Relaxed structures from a DFT study of cyclo[C(CHCH3)CHCHCHCH] adsorbed on Ir(111)

They can include metastable forms and reference structures, such as a clean host or a free molecule. Learned potentials proposed many of the starting structures, and made any amorphous part.

A slab (C7H8Ir96), relaxed in rev-vdW-DF2 with the first 64 atoms held:
111
Lattice="10.9144 0 0 -5.4572 9.4522 0 0 0 27.5" pbc="T T F"
Ir 1.364 0.788 6
Ir 4.093 0.788 6
Ir 6.822 0.788 6
Ir 9.55 0.788 6
Ir 0 3.151 6
Ir 2.729 3.151 6
Ir 5.457 3.151 6
Ir 8.186 3.151 6
Ir -1.364 5.514 6
Ir 1.364 5.514 6
Ir 4.093 5.514 6
Ir 6.822 5.514 6
Ir -2.729 7.877 6
Ir 0 7.877 6
Ir 2.729 7.877 6
Ir 5.457 7.877 6
Ir 0 0 8.228
Ir 2.729 0 8.228
Ir 5.457 0 8.228
Ir 8.186 0 8.228
Ir -1.364 2.363 8.228
Ir 1.364 2.363 8.228
Ir 4.093 2.363 8.228
Ir 6.822 2.363 8.228
Ir -2.729 4.726 8.228
Ir 0 4.726 8.228
Ir 2.729 4.726 8.228
Ir 5.457 4.726 8.228
Ir -4.093 7.089 8.228
Ir -1.364 7.089 8.228
Ir 1.364 7.089 8.228
Ir 4.093 7.089 8.228
Ir 0 1.575 10.456
Ir 2.729 1.575 10.456
Ir 5.457 1.575 10.456
Ir 8.186 1.575 10.456
Ir -1.364 3.938 10.456
Ir 1.364 3.938 10.456
Ir 4.093 3.938 10.456
Ir 6.822 3.938 10.456
Ir -2.729 6.301 10.456
Ir 0 6.301 10.456
Ir 2.729 6.301 10.456
Ir 5.457 6.301 10.456
Ir -4.093 8.665 10.456
Ir -1.364 8.665 10.456
Ir 1.364 8.665 10.456
Ir 4.093 8.665 10.456
Ir 1.364 0.788 12.684
Ir 4.093 0.788 12.684
Ir 6.822 0.788 12.684
Ir 9.55 0.788 12.684
Ir 0 3.151 12.684
Ir 2.729 3.151 12.684
Ir 5.457 3.151 12.684
Ir 8.186 3.151 12.684
Ir -1.364 5.514 12.684
Ir 1.364 5.514 12.684
Ir 4.093 5.514 12.684
Ir 6.822 5.514 12.684
Ir -2.729 7.877 12.684
Ir 0 7.877 12.684
Ir 2.729 7.877 12.684
Ir 5.457 7.877 12.684
Ir -1.354 2.366 14.894
Ir 1.369 2.362 14.899
Ir 4.096 2.354 14.892
Ir 6.828 2.359 14.887
Ir -2.716 4.743 14.909
Ir 2.726 4.728 14.893
Ir 5.467 4.728 14.89
Ir 0.005 4.751 14.919
Ir -4.08 7.095 14.925
Ir -1.366 7.09 14.913
Ir 1.346 7.074 14.919
Ir 4.097 7.087 14.899
Ir -5.426 9.434 14.924
Ir -2.728 9.435 14.928
Ir -0.009 9.432 14.912
Ir 2.732 9.442 14.895
Ir 0.009 1.573 17.075
Ir 2.741 1.613 17.069
Ir 5.481 1.592 17.067
Ir 8.199 1.569 17.078
Ir -1.346 3.883 17.057
Ir 1.389 3.93 17.081
Ir 4.108 3.932 17.082
Ir 6.82 3.912 17.067
Ir -2.742 6.242 17.108
Ir 2.75 6.285 17.082
Ir 5.429 6.275 17.071
Ir -1.316 8.706 17.117
Ir 1.424 8.678 17.058
Ir 4.103 8.655 17.08
Ir -4.1 8.674 17.212
Ir 0.016 6.294 17.3
C -2.37 6.313 19.201
C -2.504 7.775 19.24
C -1.162 8.363 19.22
C -0.914 6.003 19.309
C -0.187 7.236 19.317
C -3.771 8.492 19.349
H 2.439 1.059 19.713
H -3.1 5.693 19.73
H 6.337 7.822 19.682
H -0.958 9.303 19.737
H -0.557 5.077 19.761
H 0.795 7.366 19.773
H 0.711 0.839 20.041
C 1.693 0.35 20.112
H 1.92 0.177 21.18

A slab (C7H8Ir96), relaxed in rev-vdW-DF2 with the first 64 atoms held:
111
Lattice="10.9144 0 0 -5.4572 9.4522 0 0 0 27.5" pbc="T T F"
Ir 1.364 0.788 6
Ir 4.093 0.788 6
Ir 6.822 0.788 6
Ir 9.55 0.788 6
Ir 0 3.151 6
Ir 2.729 3.151 6
Ir 5.457 3.151 6
Ir 8.186 3.151 6
Ir -1.364 5.514 6
Ir 1.364 5.514 6
Ir 4.093 5.514 6
Ir 6.822 5.514 6
Ir -2.729 7.877 6
Ir 0 7.877 6
Ir 2.729 7.877 6
Ir 5.457 7.877 6
Ir 0 0 8.228
Ir 2.729 0 8.228
Ir 5.457 0 8.228
Ir 8.186 0 8.228
Ir -1.364 2.363 8.228
Ir 1.364 2.363 8.228
Ir 4.093 2.363 8.228
Ir 6.822 2.363 8.228
Ir -2.729 4.726 8.228
Ir 0 4.726 8.228
Ir 2.729 4.726 8.228
Ir 5.457 4.726 8.228
Ir -4.093 7.089 8.228
Ir -1.364 7.089 8.228
Ir 1.364 7.089 8.228
Ir 4.093 7.089 8.228
Ir 0 1.575 10.456
Ir 2.729 1.575 10.456
Ir 5.457 1.575 10.456
Ir 8.186 1.575 10.456
Ir -1.364 3.938 10.456
Ir 1.364 3.938 10.456
Ir 4.093 3.938 10.456
Ir 6.822 3.938 10.456
Ir -2.729 6.301 10.456
Ir 0 6.301 10.456
Ir 2.729 6.301 10.456
Ir 5.457 6.301 10.456
Ir -4.093 8.665 10.456
Ir -1.364 8.665 10.456
Ir 1.364 8.665 10.456
Ir 4.093 8.665 10.456
Ir 1.364 0.788 12.684
Ir 4.093 0.788 12.684
Ir 6.822 0.788 12.684
Ir 9.55 0.788 12.684
Ir 0 3.151 12.684
Ir 2.729 3.151 12.684
Ir 5.457 3.151 12.684
Ir 8.186 3.151 12.684
Ir -1.364 5.514 12.684
Ir 1.364 5.514 12.684
Ir 4.093 5.514 12.684
Ir 6.822 5.514 12.684
Ir -2.729 7.877 12.684
Ir 0 7.877 12.684
Ir 2.729 7.877 12.684
Ir 5.457 7.877 12.684
Ir 0.001 0.003 14.902
Ir 8.19 0.025 14.91
Ir 1.365 2.365 14.892
Ir 4.102 2.364 14.893
Ir 6.836 2.372 14.909
Ir 9.544 2.365 14.918
Ir -2.714 4.714 14.943
Ir -0.012 4.715 14.917
Ir 2.734 4.733 14.889
Ir 5.472 4.727 14.897
Ir -4.076 7.072 14.917
Ir -1.381 7.063 14.927
Ir 1.363 7.094 14.893
Ir 4.098 7.096 14.893
Ir -2.722 9.442 14.889
Ir 0.006 9.449 14.896
Ir 0.054 1.533 17.067
Ir 2.749 1.57 17.075
Ir 5.435 1.554 17.073
Ir 1.43 3.941 17.067
Ir 4.093 3.936 17.068
Ir 6.781 3.933 17.11
Ir 0.049 6.327 17.067
Ir 2.739 6.311 17.076
Ir 5.426 6.318 17.06
Ir -4.083 8.672 17.072
Ir -1.35 8.668 17.072
Ir 1.376 8.67 17.078
Ir 4.099 8.666 17.077
Ir 8.164 1.587 17.183
Ir -1.235 3.922 17.215
Ir -2.749 6.326 17.252
C 8.092 2.482 19.181
C 7.266 3.754 19.158
C -1.425 2.941 19.271
C -1.351 4.368 19.329
C -2.712 4.905 19.283
C -3.05 6.289 19.431
H -0.607 2.284 19.573
H 6.794 6.461 19.605
H -0.496 4.928 19.705
H 7.768 1.666 19.838
H 6.348 3.789 19.755
H -1.098 7.117 19.959
H -2.444 8.266 20.042
C -2.16 7.22 20.225
H -2.274 7.019 21.306

A slab (C7H8Ir96), relaxed in rev-vdW-DF2 with the first 64 atoms held:
111
Lattice="10.9144 0 0 -5.4572 9.4522 0 0 0 27.5" pbc="T T F"
Ir 1.364 0.788 6
Ir 4.093 0.788 6
Ir 6.822 0.788 6
Ir 9.55 0.788 6
Ir 0 3.151 6
Ir 2.729 3.151 6
Ir 5.457 3.151 6
Ir 8.186 3.151 6
Ir -1.364 5.514 6
Ir 1.364 5.514 6
Ir 4.093 5.514 6
Ir 6.822 5.514 6
Ir -2.729 7.877 6
Ir 0 7.877 6
Ir 2.729 7.877 6
Ir 5.457 7.877 6
Ir 0 0 8.228
Ir 2.729 0 8.228
Ir 5.457 0 8.228
Ir 8.186 0 8.228
Ir -1.364 2.363 8.228
Ir 1.364 2.363 8.228
Ir 4.093 2.363 8.228
Ir 6.822 2.363 8.228
Ir -2.729 4.726 8.228
Ir 0 4.726 8.228
Ir 2.729 4.726 8.228
Ir 5.457 4.726 8.228
Ir -4.093 7.089 8.228
Ir -1.364 7.089 8.228
Ir 1.364 7.089 8.228
Ir 4.093 7.089 8.228
Ir 0 1.575 10.456
Ir 2.729 1.575 10.456
Ir 5.457 1.575 10.456
Ir 8.186 1.575 10.456
Ir -1.364 3.938 10.456
Ir 1.364 3.938 10.456
Ir 4.093 3.938 10.456
Ir 6.822 3.938 10.456
Ir -2.729 6.301 10.456
Ir 0 6.301 10.456
Ir 2.729 6.301 10.456
Ir 5.457 6.301 10.456
Ir -4.093 8.665 10.456
Ir -1.364 8.665 10.456
Ir 1.364 8.665 10.456
Ir 4.093 8.665 10.456
Ir 1.364 0.788 12.684
Ir 4.093 0.788 12.684
Ir 6.822 0.788 12.684
Ir 9.55 0.788 12.684
Ir 0 3.151 12.684
Ir 2.729 3.151 12.684
Ir 5.457 3.151 12.684
Ir 8.186 3.151 12.684
Ir -1.364 5.514 12.684
Ir 1.364 5.514 12.684
Ir 4.093 5.514 12.684
Ir 6.822 5.514 12.684
Ir -2.729 7.877 12.684
Ir 0 7.877 12.684
Ir 2.729 7.877 12.684
Ir 5.457 7.877 12.684
Ir 0.003 0 14.895
Ir 5.463 0 14.89
Ir 8.193 0.016 14.896
Ir -1.362 2.38 14.901
Ir 1.363 2.368 14.888
Ir 4.102 2.368 14.889
Ir 6.834 2.378 14.901
Ir -2.724 4.721 14.945
Ir -0.026 4.71 14.929
Ir 2.73 4.727 14.897
Ir 5.49 4.716 14.925
Ir -4.072 7.07 14.922
Ir -1.378 7.066 14.923
Ir 1.358 7.079 14.887
Ir 4.104 7.08 14.893
Ir -2.724 9.445 14.884
Ir 8.198 1.524 17.046
Ir 0.038 1.557 17.065
Ir 2.742 1.577 17.075
Ir 5.444 1.562 17.061
Ir 1.402 3.929 17.08
Ir 4.078 3.929 17.075
Ir 0.051 6.313 17.062
Ir 2.737 6.307 17.078
Ir 5.427 6.319 17.064
Ir -4.098 8.699 17.064
Ir -1.335 8.695 17.056
Ir 1.379 8.658 17.072
Ir 4.099 8.659 17.074
Ir 6.786 3.92 17.245
Ir -1.302 3.915 17.264
Ir -2.718 6.4 17.298
C 7.446 3.209 19.253
C 8.934 3.213 19.268
C -1.53 4.578 19.307
C 6.99 4.573 19.281
C -2.729 5.457 19.279
C -2.764 6.866 19.469
H 6.872 2.367 19.64
H 9.506 2.373 19.661
H 6.049 4.897 19.73
H -3.756 7.278 19.69
H -0.589 4.893 19.76
H -0.645 7.214 19.849
H -1.641 8.685 19.801
C -1.631 7.626 20.105
H -1.751 7.597 21.204
